Relaxed structures: P42/mnm MgH2(101) on C2/c CaAl4O7(100)

2 cells of MgH2(101) on 1 of CaAl4O7(100), with [10-1] along [001]; the film is strained by +1.2% and −0.8% in the plane and +0.0% along its normal. The learned potential PET-MAD placed the film on the substrate, for up to three pairs of terminations. DFT then relaxed up to 6 Å on each side of the interface, with the rest of the substrate held and the rest of the film rigid, and the same atoms of each slab alone.

The interface (24 Al, 6 Ca, 64 H, 32 Mg and 42 O atoms), relaxed in r2SCAN+rVV10:
168
Lattice="5.441 0 0 0 8.8619 0 0 0 51.2" pbc="T T F"
O 3.194 8.642 6.763
Ca 4.058 6.538 7.177
O 4.976 2.255 7.648
O 3.003 4.479 7.583
Al 4.218 0.773 7.834
O 0.117 5.064 7.814
Al 1.886 8.493 8.025
Al 4.449 3.763 8.236
Al 1.705 5.212 8.44
O 2.229 6.866 8.452
O 0.091 8.486 8.482
O 2.783 0.875 8.92
O 4.25 3.864 10.075
O 1.527 4.707 10.127
Al 0.106 8.076 10.371
Al 2.832 0.796 10.657
O 4.891 6.548 10.873
Al 5.406 4.893 10.981
O 4.463 0.391 11.091
Al 2.738 3.845 11.054
O 1.686 8.389 11.057
O 2.262 2.237 11.373
Ca 0.402 1.705 12.508
O 0.402 4.14 12.508
O 3.123 4.722 12.508
Ca 3.123 7.157 12.508
O 1.822 0.466 13.92
O 4.542 8.396 13.92
O 4.116 2.263 13.968
Al 3.604 3.909 13.986
Al 0.884 4.953 13.986
O 1.395 6.599 13.968
Al 3.436 0.766 14.514
Al 0.715 8.095 14.514
O 2.036 3.926 14.877
O 4.756 4.936 14.877
O 3.329 0.505 16.282
O 0.608 8.357 16.282
Al 1.929 3.664 16.645
Al 4.649 5.197 16.645
Al 1.76 0.522 17.174
O 1.249 2.168 17.191
O 3.543 3.965 17.24
O 0.822 4.897 17.24
O 3.97 6.694 17.191
Al 4.481 8.34 17.174
O 4.962 0.291 18.651
Ca 4.962 2.726 18.651
Ca 2.242 6.136 18.651
O 2.242 8.571 18.651
O 3.188 2.168 19.93
O 0.984 4.023 20.02
O 3.718 4.894 20.038
Al 2.631 0.566 20.113
Al 5.38 8.381 20.168
O 0.509 6.749 20.251
Al 2.598 3.654 20.566
Al 5.302 5.195 20.707
O 3.791 8.46 21.02
O 1.094 0.571 21.095
O 2.608 3.591 22.322
O 5.331 4.797 22.466
Al 3.644 7.971 22.717
Al 0.912 0.67 22.901
O 3.192 6.33 22.916
Al 1.075 3.71 23.254
O 5.202 8.312 23.33
Al 3.583 4.692 23.419
O 2.378 8.833 23.586
O 0.479 2.156 23.678
Ca 1.148 6.671 23.882
O 1.944 4.603 24.479
H 4.523 4.185 24.682
H 3.466 1.893 25.491
Mg 2.559 0.346 25.621
Mg 5.241 2.155 25.656
H 2.553 6.949 25.663
H 0.764 0.532 25.928
H 0.261 6.278 25.888
Mg 1.714 4.993 26.364
Mg 4.104 6.678 26.627
H 0.824 3.433 26.853
H 3.562 4.769 26.946
H 3.794 8.524 26.999
H 4.787 1.888 27.904
H 2.064 1.314 28.029
H 1.95 5.962 28.081
H 4.711 6.435 28.355
Mg 3.631 0.63 28.704
Mg 0.877 2.601 28.695
Mg 3.592 4.904 28.859
Mg 0.875 7.206 28.95
H 2.437 3.586 29.49
H 5.231 4.096 29.503
H 5.255 8.626 29.511
H 2.527 8.032 29.554
H 3.752 1.416 30.511
H 1.013 1.891 30.536
H 3.695 5.773 30.581
H 1 6.328 30.602
Mg 5.309 0.53 31.287
Mg 2.589 2.746 31.287
Mg 5.309 4.961 31.287
Mg 2.589 7.177 31.287
H 4.163 3.611 32.044
H 1.443 4.096 32.044
H 4.163 8.042 32.044
H 1.443 8.527 32.044
H 5.416 1.395 33.014
H 2.695 1.881 33.014
H 5.416 5.826 33.014
H 2.695 6.312 33.014
Mg 1.55 0.53 33.771
Mg 4.27 2.746 33.771
Mg 1.55 4.961 33.771
Mg 4.27 7.177 33.771
H 0.404 3.611 34.528
H 3.124 4.096 34.528
H 0.404 8.042 34.528
H 3.124 8.527 34.528
H 1.656 1.395 35.498
H 4.377 1.881 35.498
H 1.656 5.826 35.498
H 4.377 6.312 35.498
Mg 3.231 0.53 36.255
Mg 0.51 2.746 36.255
Mg 3.231 4.961 36.255
Mg 0.51 7.177 36.255
H 2.085 3.611 37.013
H 4.805 4.096 37.013
H 2.085 8.042 37.013
H 4.805 8.527 37.013
H 3.338 1.395 37.982
H 0.617 1.881 37.982
H 3.338 5.826 37.982
H 0.617 6.312 37.982
Mg 4.912 0.53 38.74
Mg 2.192 2.746 38.74
Mg 4.912 4.961 38.74
Mg 2.192 7.177 38.74
H 3.773 3.6 39.49
H 1.056 4.11 39.486
H 3.773 8.031 39.49
H 1.056 8.541 39.486
H 5.021 1.388 40.464
H 2.305 1.88 40.461
H 5.021 5.819 40.464
H 2.305 6.311 40.461
Mg 1.159 0.562 41.223
Mg 3.879 2.71 41.224
Mg 1.159 4.993 41.223
Mg 3.879 7.141 41.224
H 0.014 3.616 41.913
H 2.738 4.09 41.908
H 0.014 8.047 41.913
H 2.738 8.521 41.908
H 1.259 1.374 43.006
H 3.986 1.889 43.006
H 1.259 5.805 43.006
H 3.986 6.32 43.006
Mg 2.928 0.344 43.664
Mg 0.21 2.926 43.667
Mg 2.928 4.775 43.664
Mg 0.21 7.357 43.667
H 1.728 3.595 44.489
H 4.441 4.101 44.485
H 1.728 8.026 44.489
H 4.441 8.532 44.485

The strained slab of P42/mnm MgH2(101) alone (64 H and 32 Mg atoms), relaxed in r2SCAN+rVV10:
96
Lattice="5.441 0 0 0 8.8619 0 0 0 32" pbc="T T F"
H 0.359 1.398 6.525
H 3.079 1.9 6.53
H 0.357 5.818 6.528
H 3.079 6.325 6.528
Mg 1.871 0.725 7.349
Mg 1.874 5.147 7.349
Mg 4.593 2.569 7.35
Mg 4.592 6.99 7.351
H 0.822 3.599 8.007
H 3.542 4.118 8.006
H 0.819 8.032 8.002
H 3.539 8.549 8
H 2.071 1.413 9.103
H 4.791 1.877 9.102
H 2.071 5.844 9.101
H 4.791 6.307 9.104
Mg 3.645 0.5 9.788
Mg 0.924 2.787 9.791
Mg 3.643 4.933 9.791
Mg 0.926 7.219 9.788
H 2.496 3.618 10.555
H 5.215 4.101 10.553
H 2.497 8.05 10.554
H 5.218 8.533 10.552
H 3.752 1.392 11.523
H 1.029 1.899 11.525
H 3.751 5.822 11.525
H 1.029 6.33 11.524
Mg 5.333 0.536 12.273
Mg 2.613 2.752 12.273
Mg 5.333 4.967 12.273
Mg 2.613 7.183 12.273
H 4.187 3.617 13.03
H 1.467 4.102 13.03
H 4.187 8.048 13.03
H 1.467 8.533 13.03
H 5.44 1.401 14
H 2.72 1.887 14
H 5.44 5.832 14
H 2.72 6.318 14
Mg 1.574 0.536 14.757
Mg 4.294 2.752 14.757
Mg 1.574 4.967 14.757
Mg 4.294 7.183 14.757
H 0.428 3.617 15.514
H 3.148 4.102 15.514
H 0.428 8.048 15.514
H 3.148 8.533 15.514
H 1.68 1.401 16.484
H 4.401 1.887 16.484
H 1.68 5.832 16.484
H 4.401 6.318 16.484
Mg 3.255 0.536 17.242
Mg 0.534 2.752 17.242
Mg 3.255 4.967 17.242
Mg 0.534 7.183 17.242
H 2.109 3.617 17.999
H 4.83 4.102 17.999
H 2.109 8.048 17.999
H 4.83 8.533 17.999
H 3.362 1.401 18.969
H 0.641 1.887 18.969
H 3.362 5.832 18.969
H 0.641 6.318 18.969
Mg 4.936 0.536 19.726
Mg 2.216 2.752 19.726
Mg 4.936 4.967 19.726
Mg 2.216 7.183 19.726
H 3.797 3.606 20.477
H 1.08 4.116 20.472
H 3.797 8.037 20.477
H 1.08 8.547 20.472
H 2.329 1.886 21.447
H 2.329 6.316 21.447
H 5.045 1.394 21.45
H 5.045 5.824 21.45
Mg 1.183 0.568 22.21
Mg 3.903 2.716 22.211
Mg 1.183 4.999 22.21
Mg 3.903 7.147 22.211
H 0.038 3.622 22.899
H 2.762 4.096 22.895
H 0.038 8.053 22.899
H 2.762 8.527 22.895
H 1.283 1.38 23.992
H 4.01 1.895 23.992
H 1.283 5.811 23.992
H 4.01 6.326 23.992
Mg 2.952 0.35 24.65
Mg 2.952 4.781 24.65
Mg 0.234 2.932 24.653
Mg 0.234 7.363 24.653
H 1.752 3.601 25.475
H 4.465 4.107 25.472
H 1.752 8.032 25.475
H 4.465 8.538 25.472
